MgCd2CuO4 (Cmmm)

MgCd2CuO4 was derived from MgCd3O4 (Cmmm; itself a constructed crystal) by rearranging the Mg and Cd atoms into a pattern of space group Immm, then replacing 33.3% of the Cd by Cu in an ordered pattern.

The geometry is from r2SCAN (our DFT code, 500 eV cutoff) under symmetry constraints. Single-point runs followed with the hybrid HSE06 (our DFT code). Values from PBEsol (our DFT code) follow a separate relaxation.

Computing times, on virtual CPUs of a shared AMD EPYC server
Method | k-points | One run
r2SCAN (our DFT code) | 7×7×12 | 2.3 min on 1 CPU
r2SCAN (VASP) | 7×7×12 | not given
PBEsol (our DFT code) | 7×7×12 | 70 s on 1 CPU
TPSS (VASP) | 7×7×12 | not given
HSE06 (our DFT code) | 7×7×11 | 90 s on 12 CPUs
SCAN0 (VASP) | 4×4×7 | not given
PBEsol+DMFT (w2dynamics) | 12×6×6 | not given
One run is the wall time to compute the 8-atom cell from scratch, at fixed geometry with those k-points, plus any analysis of its bands, orbitals and charges, which differs between methods. DMFT's k-points and times are for primitive cells, which can have fewer atoms, and one run covers its bands and all the iterations of its loop.

Bulk MgCd2CuO4 was computed with parallel spins. At its relaxed geometry under PBEsol, the lower of two antiparallel starts ends within 15 meV per magnetic atom, so the true order is left open.

The crystal is orthorhombic (Cmmm). Its primitive cell in extended XYZ format, in Å:
8
Lattice="0 -5.0129 3.0712 0 5.0129 3.0712 -3.0579 0 0" pbc="T T T"
O -1.529 0 1.719
O -1.529 0 4.423
O 0 3.024 3.071
O 0 -3.024 3.071
Mg 0 0 0
Cu 0 0 3.071
Cd -1.529 2.506 1.536
Cd -1.529 -2.506 1.536

At 0 K, PBEsol finds no imaginary vibration at the zone centre.

Band gap (eV): r2SCAN gives 0.81, HSE06 gives 1.75, PBEsol gives 0.21
Formation energy (eV/atom): r2SCAN gives −1.430, PBEsol gives −1.241
Spin moment per atom (μB): r2SCAN gives 0.12, HSE06 gives 0.12, PBEsol gives 0.12
Volume per atom (Å³): r2SCAN gives 11.77, PBEsol gives 11.72
Bulk modulus (GPa): PBEsol gives 138
Harmonic-mean electron mass (m_e): r2SCAN gives 2.620, HSE06 gives 0.263

In r2SCAN the valence edge is mainly O p; the conduction edge is mainly Cu d and O p. SCAN0 typically makes a semiconductor's gap 0.7 eV too wide. The hybrid SCAN0 in the program VASP disagrees on the band gap, giving 2.72 eV. Dynamical mean-field theory (PBEsol+DMFT in w2dynamics; U = 9.4 eV and J = 0.98 eV on Cu d; a static U of 8 eV on O p) describes the paramagnet at 600 K. Such results depend on U and J, and a gap is typically 0.6 eV off. The paramagnet is an insulator, whose states are 18% Cu d just below the gap and 75% just above. It has a gap of about 2.2 eV and unscreened d moments of up to 0.9 μB.